Relaxed structures from a DFT study of SiCl2 adsorbed on hydroxylated monoclinic HfO2(-111), with 2.3 terminal OH and 2.3 bridging OH per nm²

They can include metastable forms and reference structures, such as a clean host or a free molecule. Learned potentials proposed many of the starting structures, and made any amorphous part.

A slab (Cl2H12Hf36O78Si), relaxed in r2SCAN+rVV10 with the first 45 atoms held:
129
Lattice="11.8704 0 0 -4.9449 11.0328 0 0 0 32" pbc="T T F"
H 5.751 0.775 5.004
H 0.148 4.439 5
H 6.411 8.122 5.001
O 6.536 0.742 5.556
O 0.933 4.409 5.553
O 7.196 8.091 5.554
H 7.313 2.317 5.789
H 1.708 5.995 5.787
H -3.897 9.674 5.787
O 7.827 3.063 6.194
O 2.221 6.74 6.193
O -3.384 10.418 6.194
O 10.59 0.437 6.717
O 4.985 4.115 6.717
O -0.62 7.793 6.717
O 4.18 0.523 6.891
O -1.425 4.201 6.891
O 4.84 7.878 6.891
O 1.743 1.992 7.309
Hf 9.5 2.307 7.263
O 8.008 5.67 7.308
Hf 3.895 5.984 7.263
O 2.403 9.348 7.307
Hf -1.71 9.662 7.263
Hf 6.26 0.164 7.485
O 8.253 0.694 7.528
Hf 3.756 2.563 7.468
Hf 0.655 3.841 7.484
O 2.648 4.372 7.528
Hf -1.849 6.241 7.467
Hf 6.92 7.519 7.484
O -2.957 8.05 7.527
Hf 4.416 9.918 7.467
Hf 0.508 0.409 7.787
Hf 6.774 4.087 7.787
Hf 1.168 7.764 7.787
O 5.817 2.115 8.188
O 0.213 5.793 8.187
O 6.478 9.47 8.187
O -0.555 2.245 8.378
O 5.71 5.923 8.378
O 0.104 9.6 8.378
O 8.502 3.201 8.729
O 2.897 6.879 8.728
O -2.708 10.556 8.728
O 3.698 2.756 9.426
O -1.908 6.462 9.444
O 4.365 10.122 9.431
O 6.602 0.135 9.789
O 1.006 3.824 9.785
O 7.296 7.517 9.807
O 0.208 0.284 9.947
O 6.48 3.99 9.937
O 0.859 7.666 9.944
Hf 5.495 1.974 10.286
Hf -0.132 5.669 10.325
Hf 6.158 9.326 10.288
Hf -0.265 2.276 10.532
Hf 6.006 5.974 10.533
O 4.223 0.412 10.634
O -1.389 4.081 10.584
O 4.88 7.774 10.573
Hf 0.379 9.633 10.601
O 9.632 1.663 10.678
Hf 8.515 3.483 10.747
O 4.034 5.376 10.677
Hf 2.899 7.186 10.742
O -1.597 9.033 10.69
Hf -2.687 10.844 10.754
Hf 2.76 3.819 10.947
Hf 8.353 0.114 10.971
Hf -2.804 7.445 11.044
O 1.786 1.78 11.343
O 8.046 5.471 11.37
O 2.407 9.162 11.36
O 7.227 1.94 11.48
O 1.639 5.646 11.479
O -3.978 9.303 11.568
O 4.571 3.032 11.812
O -1.071 6.635 11.899
O 5.184 10.289 11.852
O -0.272 2.571 12.543
O 6.043 6.339 12.561
O 0.304 9.85 12.659
O 8.796 3.469 12.885
O 3.228 7.197 12.897
O 2.436 3.705 13.011
O -2.352 10.847 12.984
O 8.028 0 13.069
O -3.122 7.373 13.197
Hf 1.468 1.712 13.468
Hf 7.751 5.341 13.476
Hf 2.101 9.031 13.493
O 5.599 1.428 13.745
O 0.006 5.028 13.735
Hf -3.65 9.341 13.74
O 0.205 0.135 13.83
Hf 7.602 1.927 13.807
Hf 4.495 3.27 13.76
Hf 1.99 5.599 13.785
Hf 5.122 10.581 13.796
O 0.92 7.425 13.936
O 6.299 8.78 13.943
Hf -1.257 3.434 14.038
O 6.519 3.793 13.985
Hf -1.079 6.781 14.015
Hf 4.99 7.162 14.022
Hf -0.572 10.958 14.19
O 9.673 1.545 14.408
O 4.099 5.282 14.39
O 3.258 1.787 14.457
O 9.486 5.2 14.515
O 3.917 9.015 14.547
O -1.667 8.921 14.795
O 0.426 2.674 15.07
O 6.657 6.327 15.115
O 1.178 10.067 15.056
H 0.964 3.422 15.474
O 1.812 4.819 15.644
H 1.651 10.732 15.599
O 7.328 1.451 15.751
H 6.487 5.67 15.798
O -3.679 9.551 15.88
H 2.571 4.791 16.23
H 8.097 1.458 16.326
Cl -0.642 6.57 16.458
Si -2.085 8.972 16.529
H 7.461 9.671 16.493
Cl 3.886 0.108 16.712

A slab (Cl2H12Hf36O78Si), relaxed in r2SCAN+rVV10 with the first 45 atoms held:
129
Lattice="11.8704 0 0 -4.9449 11.0328 0 0 0 32" pbc="T T F"
H 5.751 0.775 5.004
H 0.148 4.439 5
H 6.411 8.122 5.001
O 6.536 0.742 5.556
O 0.933 4.409 5.553
O 7.196 8.091 5.554
H 7.313 2.317 5.789
H 1.708 5.995 5.787
H -3.897 9.674 5.787
O 7.827 3.063 6.194
O 2.221 6.74 6.193
O -3.384 10.418 6.194
O 10.59 0.437 6.717
O 4.985 4.115 6.717
O -0.62 7.793 6.717
O 4.18 0.523 6.891
O -1.425 4.201 6.891
O 4.84 7.878 6.891
O 1.743 1.992 7.309
Hf 9.5 2.307 7.263
O 8.008 5.67 7.308
Hf 3.895 5.984 7.263
O 2.403 9.348 7.307
Hf -1.71 9.662 7.263
Hf 6.26 0.164 7.485
O 8.253 0.694 7.528
Hf 3.756 2.563 7.468
Hf 0.655 3.841 7.484
O 2.648 4.372 7.528
Hf -1.849 6.241 7.467
Hf 6.92 7.519 7.484
O -2.957 8.05 7.527
Hf 4.416 9.918 7.467
Hf 0.508 0.409 7.787
Hf 6.774 4.087 7.787
Hf 1.168 7.764 7.787
O 5.817 2.115 8.188
O 0.213 5.793 8.187
O 6.478 9.47 8.187
O -0.555 2.245 8.378
O 5.71 5.923 8.378
O 0.104 9.6 8.378
O 8.502 3.201 8.729
O 2.897 6.879 8.728
O -2.708 10.556 8.728
O 3.679 2.726 9.441
O -1.862 6.507 9.426
O 4.361 10.117 9.431
O 6.601 0.155 9.789
O 1.009 3.807 9.802
O 7.272 7.529 9.784
O 0.2 0.304 9.934
O 6.443 3.932 9.892
O 0.882 7.671 9.947
Hf 5.489 1.976 10.28
Hf -0.119 5.655 10.287
Hf 6.151 9.31 10.287
Hf -0.305 2.282 10.54
O -1.385 4.107 10.622
Hf 6.033 5.9 10.597
O 4.88 7.766 10.646
Hf 0.38 9.635 10.595
O 4.229 0.407 10.695
O 9.592 1.706 10.671
O 4.019 5.342 10.701
Hf 2.925 7.158 10.73
O -1.573 9.06 10.682
Hf -2.696 10.833 10.742
Hf 8.441 3.565 10.777
Hf 8.375 0.136 10.93
Hf 2.754 3.789 10.975
Hf -2.858 7.495 10.982
O 8.203 5.604 11.285
O 2.45 9.172 11.33
O 1.773 1.742 11.408
O 1.632 5.641 11.511
O -3.987 9.336 11.519
O 7.203 1.918 11.557
O 4.548 2.966 11.846
O -1.01 6.706 11.847
O 5.197 10.375 11.844
O -0.314 2.509 12.583
O 5.969 6.339 12.587
O 0.361 9.8 12.69
O 8.82 3.481 12.881
O 2.389 3.672 13.045
O 3.098 7.24 12.969
O -3.108 7.41 13.144
O -2.369 10.752 13.099
O 3.078 11.016 13.076
Hf 7.575 5.304 13.393
Hf 2.227 9.111 13.406
Hf 1.453 1.689 13.506
Hf 7.597 1.969 13.684
O 0.01 5.045 13.744
O 5.636 1.356 13.831
Hf 4.529 3.259 13.78
Hf 2.038 5.54 13.807
Hf -1.21 6.683 13.782
O 6.226 8.811 13.778
Hf -3.738 9.283 13.841
Hf 5.145 10.619 13.791
O 0.2 0.133 13.986
Hf -1.283 3.435 14.05
Hf 4.984 7.199 14.081
O 6.534 3.687 14.205
Hf -0.623 10.976 14.185
O 4.079 5.229 14.294
O 0.978 7.432 14.419
O 9.57 1.591 14.475
O 3.269 1.788 14.452
O 9.483 5.229 14.518
O 3.932 9.092 14.574
O -1.18 8.558 14.813
O 0.407 2.691 15.094
O 6.633 6.396 15.093
O 1.115 9.851 15.169
H 0.938 3.425 15.511
Si 0.295 8.491 15.505
H 7.202 7.019 15.58
O 1.761 4.893 15.712
O 7.356 1.169 15.824
O -3.77 8.801 15.756
H 6.832 0.343 15.888
H 8.217 1.004 16.224
H 2.511 4.881 16.313
H -3.043 8.978 16.361
Cl -1.229 10.909 16.596
Cl 0.394 7.768 17.376

A slab (Cl2H12Hf36O78Si), relaxed in r2SCAN+rVV10 with the first 45 atoms held:
129
Lattice="11.8704 0 0 -4.9449 11.0328 0 0 0 32" pbc="T T F"
H 5.751 0.775 5.004
H 0.148 4.439 5
H 6.411 8.122 5.001
O 6.536 0.742 5.556
O 0.933 4.409 5.553
O 7.196 8.091 5.554
H 7.313 2.317 5.789
H 1.708 5.995 5.787
H -3.897 9.674 5.787
O 7.827 3.063 6.194
O 2.221 6.74 6.193
O -3.384 10.418 6.194
O 10.59 0.437 6.717
O 4.985 4.115 6.717
O -0.62 7.793 6.717
O 4.18 0.523 6.891
O -1.425 4.201 6.891
O 4.84 7.878 6.891
O 1.743 1.992 7.309
Hf 9.5 2.307 7.263
O 8.008 5.67 7.308
Hf 3.895 5.984 7.263
O 2.403 9.348 7.307
Hf -1.71 9.662 7.263
Hf 6.26 0.164 7.485
O 8.253 0.694 7.528
Hf 3.756 2.563 7.468
Hf 0.655 3.841 7.484
O 2.648 4.372 7.528
Hf -1.849 6.241 7.467
Hf 6.92 7.519 7.484
O -2.957 8.05 7.527
Hf 4.416 9.918 7.467
Hf 0.508 0.409 7.787
Hf 6.774 4.087 7.787
Hf 1.168 7.764 7.787
O 5.817 2.115 8.188
O 0.213 5.793 8.187
O 6.478 9.47 8.187
O -0.555 2.245 8.378
O 5.71 5.923 8.378
O 0.104 9.6 8.378
O 8.502 3.201 8.729
O 2.897 6.879 8.728
O -2.708 10.556 8.728
O 3.694 2.766 9.43
O -1.896 6.46 9.435
O 4.347 10.093 9.44
O 6.598 0.137 9.785
O 1.009 3.818 9.783
O 7.287 7.521 9.82
O 0.205 0.278 9.945
O 6.482 3.987 9.94
O 0.861 7.659 9.937
Hf 5.491 1.983 10.285
Hf -0.107 5.639 10.279
Hf 6.139 9.32 10.299
Hf -0.275 2.266 10.539
O 4.22 0.413 10.642
O 9.614 1.67 10.649
O -1.372 4.074 10.62
Hf 6.003 5.959 10.609
Hf 0.372 9.627 10.558
Hf 8.504 3.493 10.743
O 4.025 5.375 10.695
O 4.879 7.768 10.652
O -1.607 9.034 10.66
Hf -2.701 10.847 10.749
Hf 2.897 7.182 10.751
Hf 8.346 0.12 10.975
Hf 2.757 3.811 10.981
Hf -2.829 7.458 11.027
O 1.769 1.791 11.344
O 8.134 5.511 11.36
O 2.373 9.165 11.386
O 7.223 1.949 11.479
O 1.637 5.639 11.495
O -4.005 9.295 11.596
O 4.548 3.012 11.819
O -1.044 6.625 11.835
O 5.206 10.356 11.857
O -0.321 2.439 12.578
O 6.059 6.274 12.633
O 0.242 9.795 12.631
O 8.785 3.457 12.888
O 3.133 7.246 12.944
O -2.407 10.864 12.906
O 7.996 0.018 13.058
O 2.389 3.646 13.063
O -3.008 7.417 13.232
Hf 7.701 5.288 13.443
Hf 1.471 1.692 13.486
Hf 2.044 9.037 13.532
O 5.606 1.432 13.67
O 0.02 4.949 13.683
Hf 7.578 1.929 13.808
Hf 4.483 3.257 13.771
Hf 2.031 5.596 13.842
Hf -1.041 6.614 13.801
Hf -3.725 9.337 13.764
Hf 5.106 10.606 13.809
O 6.24 8.788 13.91
O 0.231 0.111 14.037
O 0.818 7.429 14.022
Hf -0.592 10.982 14.026
Hf -1.288 3.363 14.057
O 6.519 3.783 14.105
Hf 4.851 7.252 14.068
O 4.103 5.213 14.182
O 9.626 1.553 14.468
O 3.262 1.722 14.548
O 9.522 5.167 14.545
O 3.863 9.126 14.509
O 0.423 2.671 15.097
O -1.859 9.642 15.089
O 1.02 10.116 15.089
O 6.76 6.401 15.23
H 0.941 3.409 15.513
H 1.556 10.837 15.524
H 7.32 7.232 15.618
O 7.251 1.311 15.726
O 1.705 4.945 15.723
O 8.042 8.391 15.821
H 6.403 5.867 15.962
H 8.012 1.276 16.311
H 2.392 5.134 16.371
Si -2.397 8.819 16.373
Cl -1.112 7.205 16.618
Cl -2.377 9.863 18.096

A slab (Cl2H12Hf36O78Si), relaxed in r2SCAN+rVV10 with the first 45 atoms held:
129
Lattice="11.8704 0 0 -4.9449 11.0328 0 0 0 32" pbc="T T F"
H 5.751 0.775 5.004
H 0.148 4.439 5
H 6.411 8.122 5.001
O 6.536 0.742 5.556
O 0.933 4.409 5.553
O 7.196 8.091 5.554
H 7.313 2.317 5.789
H 1.708 5.995 5.787
H -3.897 9.674 5.787
O 7.827 3.063 6.194
O 2.221 6.74 6.193
O -3.384 10.418 6.194
O 10.59 0.437 6.717
O 4.985 4.115 6.717
O -0.62 7.793 6.717
O 4.18 0.523 6.891
O -1.425 4.201 6.891
O 4.84 7.878 6.891
O 1.743 1.992 7.309
Hf 9.5 2.307 7.263
O 8.008 5.67 7.308
Hf 3.895 5.984 7.263
O 2.403 9.348 7.307
Hf -1.71 9.662 7.263
Hf 6.26 0.164 7.485
O 8.253 0.694 7.528
Hf 3.756 2.563 7.468
Hf 0.655 3.841 7.484
O 2.648 4.372 7.528
Hf -1.849 6.241 7.467
Hf 6.92 7.519 7.484
O -2.957 8.05 7.527
Hf 4.416 9.918 7.467
Hf 0.508 0.409 7.787
Hf 6.774 4.087 7.787
Hf 1.168 7.764 7.787
O 5.817 2.115 8.188
O 0.213 5.793 8.187
O 6.478 9.47 8.187
O -0.555 2.245 8.378
O 5.71 5.923 8.378
O 0.104 9.6 8.378
O 8.502 3.201 8.729
O 2.897 6.879 8.728
O -2.708 10.556 8.728
O 3.704 2.786 9.434
O -1.899 6.463 9.432
O 4.359 10.113 9.434
O 6.616 0.153 9.786
O 1.013 3.826 9.796
O 7.276 7.506 9.787
O 0.201 0.303 9.94
O 6.466 3.975 9.938
O 0.869 7.664 9.935
Hf 5.48 1.977 10.284
Hf -0.111 5.661 10.29
Hf 6.16 9.326 10.292
Hf 0.385 9.642 10.544
O 4.212 0.412 10.559
Hf -0.284 2.285 10.562
O -1.382 4.098 10.572
Hf 6.013 5.949 10.577
O 4.888 7.763 10.61
O 9.615 1.687 10.687
Hf 8.502 3.539 10.743
O 4.041 5.345 10.737
O -1.577 9.047 10.716
Hf 2.916 7.172 10.751
Hf -2.706 10.856 10.755
Hf 8.372 0.11 10.972
Hf 2.752 3.788 10.994
Hf -2.855 7.473 11
O 1.75 1.801 11.364
O 8.05 5.497 11.36
O 2.419 9.147 11.36
O 7.24 1.941 11.502
O 1.641 5.641 11.499
O -3.982 9.313 11.509
O -1.045 6.682 11.837
O 5.211 10.349 11.85
O 4.502 2.886 11.872
O -0.308 2.55 12.608
O 6.052 6.313 12.592
O 0.434 10.056 12.582
O 8.901 3.56 12.846
O 3.223 7.229 12.929
O -2.395 10.893 12.915
O 8.038 0.02 13.076
O 2.419 3.68 13.092
O -3.147 7.376 13.092
Hf 1.463 1.699 13.508
Hf 2.155 9.067 13.499
Hf 7.614 2.049 13.611
Hf 7.717 5.292 13.572
O 0.013 5.087 13.749
Hf 4.5 3.256 13.818
Hf 1.997 5.627 13.793
Hf -1.101 6.919 13.792
O 6.27 8.783 13.805
Hf -3.599 9.296 13.814
Hf 5.162 10.592 13.809
O 0.245 0.119 14.01
Hf 5.031 7.176 14.038
O 0.916 7.489 13.954
O 5.726 1.549 14.078
Hf -1.271 3.518 14.092
Hf -0.594 10.865 14.066
O 4.111 5.254 14.365
O -1.503 9.001 14.416
O 9.589 1.557 14.491
O 3.276 1.653 14.535
O -2.283 5.403 14.546
O 3.92 9.063 14.578
O 0.429 2.733 15.113
O 6.663 6.347 15.13
O 1.085 10.051 15.126
O 7.774 3.596 15.169
H 0.949 3.472 15.517
H 7.21 7.074 15.532
O 1.755 5.068 15.728
O -3.851 8.643 15.727
H 1.589 10.646 15.697
H 8.568 1.279 16.136
H 2.544 5.032 16.274
H -3.061 8.611 16.273
O 7.672 1.404 16.521
Si 7.335 3.011 16.582
Cl 5.29 3.171 16.828
Cl 8.216 3.931 18.152

A slab (Cl2H12Hf36O78Si), relaxed in r2SCAN+rVV10 with the first 45 atoms held:
129
Lattice="11.8704 0 0 -4.9449 11.0328 0 0 0 32" pbc="T T F"
H 5.751 0.775 5.004
H 0.148 4.439 5
H 6.411 8.122 5.001
O 6.536 0.742 5.556
O 0.933 4.409 5.553
O 7.196 8.091 5.554
H 7.313 2.317 5.789
H 1.708 5.995 5.787
H -3.897 9.674 5.787
O 7.827 3.063 6.194
O 2.221 6.74 6.193
O -3.384 10.418 6.194
O 10.59 0.437 6.717
O 4.985 4.115 6.717
O -0.62 7.793 6.717
O 4.18 0.523 6.891
O -1.425 4.201 6.891
O 4.84 7.878 6.891
O 1.743 1.992 7.309
Hf 9.5 2.307 7.263
O 8.008 5.67 7.308
Hf 3.895 5.984 7.263
O 2.403 9.348 7.307
Hf -1.71 9.662 7.263
Hf 6.26 0.164 7.485
O 8.253 0.694 7.528
Hf 3.756 2.563 7.468
Hf 0.655 3.841 7.484
O 2.648 4.372 7.528
Hf -1.849 6.241 7.467
Hf 6.92 7.519 7.484
O -2.957 8.05 7.527
Hf 4.416 9.918 7.467
Hf 0.508 0.409 7.787
Hf 6.774 4.087 7.787
Hf 1.168 7.764 7.787
O 5.817 2.115 8.188
O 0.213 5.793 8.187
O 6.478 9.47 8.187
O -0.555 2.245 8.378
O 5.71 5.923 8.378
O 0.104 9.6 8.378
O 8.502 3.201 8.729
O 2.897 6.879 8.728
O -2.708 10.556 8.728
O 3.698 2.774 9.449
O -1.908 6.455 9.448
O 4.438 10.215 9.411
O 6.609 0.207 9.768
O 1.02 3.844 9.802
O 7.277 7.502 9.807
O 0.226 0.318 9.942
O 6.458 3.978 9.948
O 0.822 7.6 9.888
Hf 5.478 1.965 10.29
Hf -0.119 5.664 10.298
Hf 6.15 9.332 10.291
Hf -0.268 2.293 10.536
O 4.216 0.405 10.592
O -1.394 4.104 10.576
Hf 5.947 5.974 10.557
O 4.874 7.786 10.617
Hf 0.421 9.581 10.559
O 9.641 1.737 10.7
Hf 8.507 3.526 10.739
O 3.98 5.358 10.709
O -1.568 9.011 10.744
Hf -2.676 10.845 10.742
Hf 2.824 7.222 10.777
Hf 8.369 0.162 10.934
Hf 2.76 3.785 11.004
Hf -2.851 7.456 11.005
O 2.626 9.292 11.142
O 1.761 1.796 11.375
O 8 5.478 11.375
O -3.961 9.311 11.52
O 7.211 1.979 11.566
O 1.595 5.583 11.605
O 5.24 10.397 11.835
O 4.533 2.947 11.914
O -1.086 6.566 11.924
O -0.251 2.656 12.588
O 5.928 6.187 12.615
O 0.436 10.092 12.556
O 8.808 3.531 12.912
O 3.245 7.199 12.893
O -2.399 10.921 12.938
O 8.058 0.01 13.063
O 2.401 3.667 13.146
O -3.222 7.317 13.114
Hf 2.112 9.066 13.199
Hf 1.485 1.693 13.494
Hf 7.684 5.361 13.505
Hf 7.61 1.929 13.72
Hf 2.027 5.664 13.709
O 6.248 8.745 13.721
Hf -3.629 9.301 13.773
Hf 5.145 10.548 13.776
Hf 4.487 3.203 13.866
Hf -1.204 6.879 13.885
O 0.231 0.115 14.018
O 5.649 1.385 14.004
Hf -1.269 3.494 14.055
O 6.515 3.751 14.058
O 0.089 5.122 14.074
Hf 4.973 7.189 14.083
Hf -0.608 10.818 14.056
O 0.851 7.578 14.168
O -1.566 8.928 14.268
O 9.616 1.63 14.476
O 3.963 5.204 14.452
O 3.915 9.035 14.5
O 3.252 1.66 14.589
O 9.486 5.305 14.561
O 6.66 6.4 15.118
O 0.345 2.613 15.156
O 1.025 9.743 15.18
H 7.185 7.146 15.508
H 0.103 1.885 15.738
O -3.881 8.718 15.711
H 6.893 0.142 15.782
O 7.422 0.978 15.804
O 2.264 6.873 15.785
Si 1.12 8.185 15.819
H 8.262 0.777 16.232
H -3.095 8.651 16.262
H 2.748 6.691 16.599
Cl -0.658 7.281 16.611
Cl 1.881 8.863 17.71

A slab (Cl2H12Hf36O78Si), relaxed in r2SCAN+rVV10 with the first 45 atoms held:
129
Lattice="11.8704 0 0 -4.9449 11.0328 0 0 0 32" pbc="T T F"
H 5.751 0.775 5.004
H 0.148 4.439 5
H 6.411 8.122 5.001
O 6.536 0.742 5.556
O 0.933 4.409 5.553
O 7.196 8.091 5.554
H 7.313 2.317 5.789
H 1.708 5.995 5.787
H -3.897 9.674 5.787
O 7.827 3.063 6.194
O 2.221 6.74 6.193
O -3.384 10.418 6.194
O 10.59 0.437 6.717
O 4.985 4.115 6.717
O -0.62 7.793 6.717
O 4.18 0.523 6.891
O -1.425 4.201 6.891
O 4.84 7.878 6.891
O 1.743 1.992 7.309
Hf 9.5 2.307 7.263
O 8.008 5.67 7.308
Hf 3.895 5.984 7.263
O 2.403 9.348 7.307
Hf -1.71 9.662 7.263
Hf 6.26 0.164 7.485
O 8.253 0.694 7.528
Hf 3.756 2.563 7.468
Hf 0.655 3.841 7.484
O 2.648 4.372 7.528
Hf -1.849 6.241 7.467
Hf 6.92 7.519 7.484
O -2.957 8.05 7.527
Hf 4.416 9.918 7.467
Hf 0.508 0.409 7.787
Hf 6.774 4.087 7.787
Hf 1.168 7.764 7.787
O 5.817 2.115 8.188
O 0.213 5.793 8.187
O 6.478 9.47 8.187
O -0.555 2.245 8.378
O 5.71 5.923 8.378
O 0.104 9.6 8.378
O 8.502 3.201 8.729
O 2.897 6.879 8.728
O -2.708 10.556 8.728
O 3.698 2.775 9.449
O -1.908 6.456 9.448
O 4.438 10.216 9.411
O 6.609 0.207 9.769
O 1.02 3.845 9.802
O 7.277 7.502 9.807
O 0.226 0.318 9.941
O 6.458 3.978 9.947
O 0.822 7.6 9.888
Hf 5.478 1.965 10.29
Hf -0.119 5.665 10.298
Hf 6.15 9.333 10.291
Hf -0.267 2.293 10.536
O 4.215 0.406 10.592
O -1.394 4.104 10.575
Hf 5.946 5.975 10.557
O 4.874 7.786 10.617
Hf 0.421 9.581 10.559
O 9.641 1.738 10.7
Hf 8.508 3.527 10.739
O 3.979 5.359 10.709
O -1.567 9.011 10.744
Hf -2.676 10.846 10.742
Hf 2.823 7.223 10.777
Hf 8.369 0.163 10.934
Hf 2.761 3.786 11.004
Hf -2.851 7.457 11.004
O 2.627 9.292 11.142
O 1.761 1.797 11.376
O 8 5.479 11.375
O -3.961 9.311 11.519
O 7.211 1.98 11.566
O 1.594 5.584 11.605
O 5.24 10.398 11.835
O 4.533 2.948 11.914
O -1.086 6.567 11.924
O -0.25 2.657 12.588
O 5.928 6.189 12.615
O 0.436 10.094 12.556
O 8.808 3.532 12.911
O 3.245 7.199 12.894
O -2.399 10.922 12.938
O 8.058 0.011 13.063
O 2.401 3.669 13.146
O -3.222 7.318 13.113
Hf 2.111 9.067 13.2
Hf 1.485 1.694 13.494
Hf 7.684 5.363 13.505
Hf 7.61 1.931 13.719
Hf 2.027 5.665 13.709
O 6.249 8.746 13.722
Hf -3.628 9.302 13.774
Hf 5.145 10.549 13.775
Hf 4.487 3.204 13.866
Hf -1.203 6.879 13.884
O 0.232 0.116 14.017
O 5.649 1.387 14.003
Hf -1.269 3.495 14.055
O 6.515 3.752 14.057
O 0.089 5.123 14.073
Hf 4.973 7.19 14.083
Hf -0.608 10.82 14.055
O 0.851 7.579 14.17
O -1.566 8.928 14.268
O 9.617 1.632 14.475
O 3.963 5.206 14.453
O 3.916 9.037 14.499
O 3.253 1.66 14.589
O 9.486 5.307 14.56
O 6.66 6.401 15.118
O 0.347 2.615 15.156
O 1.025 9.745 15.179
H 7.186 7.145 15.509
H 0.106 1.887 15.739
O -3.879 8.72 15.712
H 6.894 0.145 15.78
O 7.422 0.982 15.804
O 2.266 6.881 15.789
Si 1.118 8.188 15.821
H 8.262 0.78 16.231
H -3.092 8.653 16.26
H 2.75 6.706 16.604
Cl -0.659 7.28 16.611
Cl 1.871 8.871 17.713

A slab (Cl2H12Hf36O78Si), relaxed in r2SCAN+rVV10 with the first 45 atoms held:
129
Lattice="11.8704 0 0 -4.9449 11.0328 0 0 0 32" pbc="T T F"
H 5.751 0.775 5.004
H 0.148 4.439 5
H 6.411 8.122 5.001
O 6.536 0.742 5.556
O 0.933 4.409 5.553
O 7.196 8.091 5.554
H 7.313 2.317 5.789
H 1.708 5.995 5.787
H -3.897 9.674 5.787
O 7.827 3.063 6.194
O 2.221 6.74 6.193
O -3.384 10.418 6.194
O 10.59 0.437 6.717
O 4.985 4.115 6.717
O -0.62 7.793 6.717
O 4.18 0.523 6.891
O -1.425 4.201 6.891
O 4.84 7.878 6.891
O 1.743 1.992 7.309
Hf 9.5 2.307 7.263
O 8.008 5.67 7.308
Hf 3.895 5.984 7.263
O 2.403 9.348 7.307
Hf -1.71 9.662 7.263
Hf 6.26 0.164 7.485
O 8.253 0.694 7.528
Hf 3.756 2.563 7.468
Hf 0.655 3.841 7.484
O 2.648 4.372 7.528
Hf -1.849 6.241 7.467
Hf 6.92 7.519 7.484
O -2.957 8.05 7.527
Hf 4.416 9.918 7.467
Hf 0.508 0.409 7.787
Hf 6.774 4.087 7.787
Hf 1.168 7.764 7.787
O 5.817 2.115 8.188
O 0.213 5.793 8.187
O 6.478 9.47 8.187
O -0.555 2.245 8.378
O 5.71 5.923 8.378
O 0.104 9.6 8.378
O 8.502 3.201 8.729
O 2.897 6.879 8.728
O -2.708 10.556 8.728
O 3.694 2.76 9.431
O -1.902 6.446 9.439
O 4.36 10.119 9.43
O 6.614 0.146 9.78
O 1.01 3.837 9.794
O 7.274 7.498 9.799
O 0.203 0.298 9.935
O 6.466 3.985 9.942
O 0.868 7.649 9.943
Hf 5.498 1.972 10.288
Hf -0.122 5.659 10.293
Hf 6.158 9.332 10.294
Hf -0.27 2.277 10.547
Hf 0.393 9.631 10.545
O 4.225 0.407 10.607
O -1.38 4.093 10.61
Hf 5.99 5.96 10.595
O 4.884 7.768 10.605
O 9.631 1.689 10.68
O 4.008 5.357 10.689
Hf 2.923 7.187 10.746
O -1.58 9.024 10.682
Hf 8.505 3.504 10.753
Hf -2.697 10.838 10.752
Hf 8.365 0.128 10.973
Hf 2.759 3.779 10.974
Hf -2.854 7.47 10.999
O 1.765 1.779 11.346
O 2.434 9.153 11.347
O 8.029 5.478 11.362
O 7.236 1.962 11.484
O 1.631 5.637 11.534
O -3.974 9.302 11.505
O 4.54 2.99 11.828
O 5.217 10.362 11.834
O -1.051 6.649 11.872
O -0.264 2.569 12.582
O 5.963 6.221 12.629
O 0.379 9.893 12.569
O 8.81 3.523 12.917
O 3.233 7.216 12.934
O -2.4 10.871 12.923
O 8.032 0.014 13.051
O 2.393 3.633 13.07
O -3.173 7.341 13.09
Hf 1.483 1.663 13.497
Hf 7.714 5.367 13.513
Hf 2.137 9.057 13.498
O 5.602 1.373 13.722
Hf 2.015 5.624 13.68
Hf 7.594 1.928 13.807
Hf 4.503 3.185 13.785
Hf -1.104 6.892 13.835
O 6.25 8.745 13.795
Hf -3.622 9.27 13.831
Hf 5.16 10.59 13.794
O 0.044 5.077 13.889
O 0.249 0.092 13.98
Hf -1.267 3.472 14.041
O 6.505 3.759 13.995
O 0.929 7.443 13.969
Hf -0.592 10.814 14.042
Hf 4.985 7.183 14.193
O 4.019 5.162 14.324
O 9.672 1.586 14.406
O -1.528 8.912 14.404
O 3.915 9.101 14.505
O 3.262 1.659 14.573
O -2.333 5.334 14.556
O 0.404 2.647 15.118
O 6.742 6.374 15.099
O 1.088 10.064 15.085
H 1.603 10.805 15.505
H 7.236 7.091 15.566
O 7.305 1.321 15.72
H 0.904 3.257 15.675
O -3.87 8.715 15.757
O 1.972 5.298 15.893
H 2.865 4.92 16
H 8.063 1.292 16.309
H -3.099 8.703 16.33
Cl 4.124 7.148 16.736
Si 1.819 6.588 17.119
Cl 2.252 5.35 18.783
